Relaxed structures: Fdd2 Sr3As4(010) on Fd-3m Si(100)

2 cells of Sr3As4(010) on 6 of Si(100), with [10-1] along [011]; the film is strained by +4.3% and −4.6% in the plane and +0.3% along its normal. The learned potential PET-MAD placed the film on the substrate, for up to three pairs of terminations. DFT then relaxed up to 6 Å on each side of the interface, with the rest of the substrate held and the rest of the film rigid, and the same atoms of each slab alone.

The strained slab of Fdd2 Sr3As4(010) alone (40 As and 30 Sr atoms), relaxed in r2SCAN+rVV10:
70
Lattice="-7.6806 0 0 -3.8403 -11.5209 0 0 0 34.56" pbc="T T F"
As -9.625 -8.523 6.907
As -3.865 -2.763 6.908
Sr -3.795 -5.976 6.968
Sr -5.715 -0.216 6.968
As -5.53 -8.479 8.04
As -7.449 -2.718 8.04
As -7.833 -9.457 8.285
As -2.072 -3.696 8.285
Sr -7.882 -6.275 8.456
Sr -2.122 -0.515 8.456
As -5.084 -6.616 9.713
As -7.004 -0.855 9.713
Sr -10.622 -8.964 9.844
Sr -4.861 -3.203 9.844
Sr -6.758 -8.893 11.235
Sr -8.678 -3.132 11.235
As -8.954 -6.622 11.401
As -3.194 -0.862 11.401
As -4.075 -9.524 12.792
Sr -3.961 -6.201 12.818
As -5.995 -3.764 12.792
Sr -5.881 -0.441 12.818
As -9.428 -8.571 12.877
As -3.668 -2.81 12.877
As -5.744 -8.432 14.227
As -7.664 -2.672 14.227
Sr -7.818 -5.969 14.259
Sr -2.058 -0.209 14.259
As -8.621 -11.3 15.847
Sr -3.021 -8.843 15.82
As -2.86 -5.539 15.847
Sr -4.941 -3.082 15.82
As -4.627 -11.444 17.204
As -6.547 -5.683 17.204
Sr -6.841 -9.073 17.26
As -8.874 -6.633 17.284
Sr -8.761 -3.312 17.26
As -3.114 -0.873 17.284
As -4.157 -9.505 18.709
As -6.077 -3.745 18.709
Sr -3.899 -6.045 18.807
Sr -5.82 -0.285 18.807
Sr -7.743 -6.051 20.245
Sr -1.983 -0.291 20.245
As -7.995 -9.51 20.348
As -2.235 -3.749 20.348
Sr -10.681 -9.081 21.794
As -5.035 -6.644 21.767
Sr -4.921 -3.321 21.794
As -6.955 -0.883 21.767
As -8.468 -11.451 21.853
As -2.708 -5.691 21.853
As -4.782 -11.307 23.178
Sr -6.89 -8.845 23.23
As -6.702 -5.546 23.178
Sr -1.13 -3.085 23.23
Sr -3.932 -5.985 24.782
Sr -5.852 -0.225 24.782
As -9.591 -8.471 24.854
As -3.831 -2.711 24.854
As -5.651 -8.53 26.122
Sr -7.748 -6.172 26.104
As -7.571 -2.769 26.122
Sr -1.987 -0.411 26.104
As -7.931 -9.461 26.415
As -2.171 -3.7 26.415
Sr -3.139 -9.203 27.648
Sr -5.059 -3.442 27.648
As -5.054 -6.659 27.674
As -6.974 -0.898 27.674
